Relaxed structures: P4/nmm BiOI(001) on Pbca PdS2(001)

2 cells of BiOI(001) on 1 of PdS2(001), with [1-10] along [100]; the film is strained by −1.6% and −3.0% in the plane and +5.1% along its normal. The learned potential PET-MAD placed the film on the substrate, for up to three pairs of terminations. DFT then relaxed up to 6 Å on each side of the interface, with the rest of the substrate held and the rest of the film rigid, and the same atoms of each slab alone.

The interface (8 Bi, 8 I, 8 O, 12 Pd and 24 S atoms), relaxed in r2SCAN+rVV10:
60
Lattice="5.4799 0 0 0 5.5589 0 0 0 53.76" pbc="T T F"
S 3.313 2.149 7.415
S 4.91 4.926 7.415
Pd 5.473 2.764 8.064
Pd 2.749 5.544 8.061
S 0.579 0.596 8.647
S 2.164 3.379 8.646
S 3.317 0.614 11.157
S 4.904 3.392 11.157
Pd 0 0 11.764
Pd 2.74 2.779 11.764
S 0.574 2.168 12.381
S 2.166 4.947 12.381
S 3.314 2.168 14.918
S 4.906 4.947 14.918
Pd 2.74 0 15.535
Pd 0 2.779 15.535
S 0.574 0.612 16.152
S 2.166 3.391 16.152
S 3.314 0.612 18.69
S 4.906 3.391 18.69
Pd 0 0 19.307
Pd 2.74 2.779 19.307
S 0.574 2.168 19.924
S 2.166 4.947 19.924
S 3.314 2.168 22.461
S 4.906 4.947 22.461
Pd 2.742 0.002 23.081
Pd 5.478 2.782 23.081
S 0.577 0.616 23.696
S 2.163 3.396 23.696
S 3.324 0.602 26.186
S 4.902 3.381 26.188
Pd 2.732 2.77 26.782
Pd 0.013 5.549 26.782
S 0.569 2.152 27.428
S 2.177 4.931 27.427
I 2.772 1.932 30.361
I 5.473 4.712 30.363
Bi 0.013 1.94 32.249
Bi 2.753 4.719 32.25
O 1.382 0.547 33.504
O 4.122 0.548 33.5
O 1.383 3.328 33.504
O 4.122 3.326 33.5
Bi 2.753 1.94 34.752
Bi 0.013 4.719 34.752
I 0.011 1.933 36.661
I 2.751 4.713 36.661
I 2.751 1.936 40.034
I 0.011 4.716 40.034
Bi 0.007 1.937 41.942
Bi 2.747 4.717 41.942
O 1.379 0.545 43.196
O 4.119 0.544 43.193
O 1.379 3.324 43.193
O 4.119 3.325 43.196
Bi 2.75 1.938 44.449
Bi 0.01 4.717 44.449
I 0.01 1.931 46.35
I 2.75 4.71 46.35

The strained slab of P4/nmm BiOI(001) alone (8 Bi, 8 I and 8 O atoms), relaxed in r2SCAN+rVV10:
24
Lattice="5.4799 0 0 0 5.5589 0 0 0 30.24" pbc="T T F"
I 2.756 1.939 7.116
I 0.017 4.717 7.117
Bi 0.014 1.944 9.019
Bi 2.753 4.725 9.019
O 1.382 0.551 10.277
O 4.123 0.551 10.273
O 1.383 3.33 10.273
O 4.122 3.331 10.276
Bi 2.753 1.945 11.527
Bi 0.013 4.724 11.527
I 0.011 1.938 13.436
I 2.751 4.718 13.436
I 2.752 1.942 16.808
I 0.012 4.721 16.808
Bi 0.008 1.943 18.716
Bi 2.748 4.722 18.716
O 1.38 0.551 19.971
O 4.119 0.55 19.968
O 1.379 3.329 19.968
O 4.12 3.33 19.971
Bi 2.751 1.943 21.223
Bi 0.011 4.723 21.223
I 0.011 1.936 23.124
I 2.751 4.716 23.124
